Relaxed structures from a DFT study of these cases:
- solid FeRu2(CO)12; molecular crystal, 4 formula units per primitive cell
- gaseous FeRu2(CO)12; 4 formula units per primitive cell

They can include metastable forms, forms that only their symmetry keeps from distorting, and reference structures, such as a clean host or a free molecule. Many lattices were held, and may come from another functional.

The crystal (FeRu2(CO)12), relaxed in rev-vdW-DF2 with the lattice free:
{"group": "Aea2", "cell": {"a": 22.248, "b": 12.754, "c": 11.639}, "sites": [["C", "8b", 0.0418, 0.241, 0.8071], ["C", "8b", 0.0452, 0.1477, 0.0378], ["C", "8b", 0.0677, 0.3617, 0.0015], ["C", "8b", 0.0848, 0.033, 0.7962], ["C", "8b", 0.0923, 0.455, 0.8135], ["C", "8b", 0.1111, 0.1851, 0.6217], ["C", "8b", 0.1378, 0.2212, 0.1863], ["C", "8b", 0.1483, 0.0325, 0.0436], ["C", "8b", 0.1755, 0.4423, 0.9814], ["C", "8b", 0.1883, 0.3326, 0.7978], ["C", "8b", 0.2006, 0.1139, 0.7808], ["C", "8b", 0.2143, 0.2188, 0.0011], ["Fe", "8b", 0.1285, 0.3602, 0.8993], ["O", "8b", 0.0049, 0.3743, 0.548], ["O", "8b", 0.0076, 0.2298, 0.3064], ["O", "8b", 0.0278, 0.3823, 0.0629], ["O", "8b", 0.0635, 0.4505, 0.3044], ["O", "8b", 0.0675, 0.0199, 0.2619], ["O", "8b", 0.1037, 0.1876, 0.5236], ["O", "8b", 0.1433, 0.2461, 0.281], ["O", "8b", 0.1575, 0.4435, 0.5512], ["O", "8b", 0.206, 0.4998, 0.0326], ["O", "8b", 0.2312, 0.3399, 0.74], ["O", "8b", 0.2348, 0.237, 0.4939], ["O", "8b", 0.2483, 0.0785, 0.7742], ["Ru", "8b", 0.1185, 0.1693, 0.7859], ["Ru", "8b", 0.1313, 0.178, 0.028]]}

A free molecule (12 C, 1 Fe, 12 O and 2 Ru atoms), relaxed in rev-vdW-DF2:
27
pbc="F F F"
O 3.392 -0.82 2.275
O 2.898 0.252 -1.666
O -0.37 0.871 3.216
O 2.229 3.318 1.171
O 1.879 -2.719 -0.499
O -0.59 -2.991 3.141
O -2.394 -3.255 -1.147
O -3.238 0.188 1.464
O -3.381 0.688 -2.394
O 0.598 2.995 -3.136
O 0.369 -1.463 -3.223
O -1.416 2.925 0.783
C 2.542 -0.285 1.694
C 2.146 0.354 -0.781
C 0.173 0.677 2.203
C 1.849 2.236 0.998
C 0.965 -2.117 -0.119
C -0.603 -2.373 2.164
C -1.78 -2.516 -0.501
C -2.263 -0.329 1.119
C -2.294 0.705 -1.997
C 0.182 2.186 -2.422
C 0.073 -0.645 -2.462
C -1.026 2.089 0.081
Fe 1.286 0.572 0.788
Ru -0.698 -1.347 0.545
Ru -0.526 0.803 -1.295

A free molecule (12 C, 1 Fe, 12 O and 2 Ru atoms), relaxed in rev-vdW-DF2:
27
pbc="F F F"
O 3.328 -0.799 2.368
O 2.932 0.206 -1.607
O -0.441 0.929 3.188
O 2.221 3.325 1.154
O 1.88 -2.744 -0.408
O -0.663 -2.91 3.189
O -2.381 -3.285 -1.13
O -3.268 0.228 1.367
O -3.325 0.687 -2.492
O 0.708 2.931 -3.161
O 0.416 -1.527 -3.178
O -1.418 2.954 0.701
C 2.497 -0.269 1.757
C 2.162 0.327 -0.74
C 0.125 0.715 2.191
C 1.838 2.242 0.994
C 0.96 -2.131 -0.061
C -0.656 -2.323 2.193
C -1.778 -2.53 -0.492
C -2.287 -0.301 1.058
C -2.249 0.697 -2.064
C 0.257 2.141 -2.447
C 0.111 -0.691 -2.44
C -1.021 2.103 0.023
Fe 1.268 0.577 0.805
Ru -0.715 -1.339 0.547
Ru -0.499 0.786 -1.317
